Relaxed surfaces of FeNi5 (C2/m)

Miller indices refer to the conventional cell with roughly a = 10.9 Å, b = 2.5 Å, c = 5.0 Å, beta = 103.4°. A slab's termination, or an adsorbate's site, needn't be the most stable one. Unless it was free, the lattice is the bulk crystal's, which may come from another functional.

A (20-1) slab (3 Fe and 15 Ni atoms, net moment 19.9 μB), relaxed in r2SCAN with the first 6 atoms held:
18
Lattice="2.4782 0 0 1.2391 6.4177 0 0 0 24.2863" pbc="T T F"
Fe 1.239 3.543 11.135
Ni 2.478 5.679 11.116
Ni 2.478 1.408 11.155
Ni 1.239 6.374 13.146
Ni 1.239 2.106 13.158
Ni 2.478 4.256 13.171
Fe 2.478 0.016 7.087
Ni 1.239 2.15 7.11
Ni 2.478 4.291 7.127
Ni 1.239 0.712 9.112
Ni 2.478 2.824 9.123
Ni 1.239 4.981 9.099
Fe 1.239 0.679 15.193
Ni 2.478 2.817 15.163
Ni 1.239 4.967 15.188
Ni 2.478 1.406 17.178
Ni 1.239 3.53 17.152
Ni 2.478 5.669 17.168

A (310) slab (6 Fe and 30 Ni atoms, net moment 39.8 μB), relaxed in r2SCAN:
36
Lattice="4.963 0 0 -1.2459 6.4179 0 0 0 24.259" pbc="T T F"
Fe 3.717 3.59 7.014
Ni 0.011 1.405 7.129
Ni 2.47 1.429 7.118
Ni 1.239 3.534 7.129
Ni 0.01 5.68 7.116
Ni 2.477 5.713 7.142
Ni 1.239 2.108 9.111
Fe 3.716 2.116 9.083
Ni -0.005 4.227 9.078
Ni 2.479 4.249 9.099
Ni 1.222 6.397 9.115
Ni 3.717 6.373 9.103
Ni 1.237 0.674 11.126
Fe 3.718 0.676 11.124
Ni 0.006 2.803 11.113
Ni 2.472 2.829 11.127
Ni 3.721 4.937 11.112
Ni 1.22 4.963 11.118
Ni 0.006 1.372 13.141
Ni 2.468 1.398 13.147
Ni 1.22 3.532 13.146
Ni 3.716 3.506 13.132
Ni -0.011 5.661 13.133
Fe 2.47 5.659 13.135
Ni -0.014 4.227 15.148
Ni 3.721 6.356 15.144
Ni 1.231 2.108 15.181
Ni 3.71 2.086 15.16
Fe 2.472 4.219 15.176
Ni 1.225 6.38 15.156
Ni 3.711 0.621 17.117
Ni 1.216 0.655 17.143
Ni -0.014 2.801 17.13
Ni 1.214 4.93 17.13
Ni 3.719 4.906 17.141
Fe 2.472 2.745 17.245

A (001) slab (3 Fe and 15 Ni atoms, net moment 19.8 μB), relaxed in r2SCAN with the first 6 atoms held:
18
Lattice="2.4782 0 0 1.2391 5.378 0 0 0 27.8293" pbc="T T F"
Ni 2.478 1.725 11.898
Ni 1.239 3.692 12.693
Ni 1.239 0.299 13.507
Fe 2.478 2.299 14.312
Ni 1.239 4.3 15.117
Ni 1.239 0.907 15.931
Ni 2.478 0.575 7.199
Ni 1.239 2.55 7.856
Ni 2.478 4.497 8.682
Fe 2.478 1.162 9.481
Ni 1.239 3.157 10.296
Ni 2.478 5.141 11.106
Ni 2.478 2.876 16.726
Ni 1.239 4.829 17.512
Ni 1.239 1.463 18.325
Fe 2.478 3.473 19.187
Ni 2.478 0.084 19.887
Ni 1.239 2.022 20.651
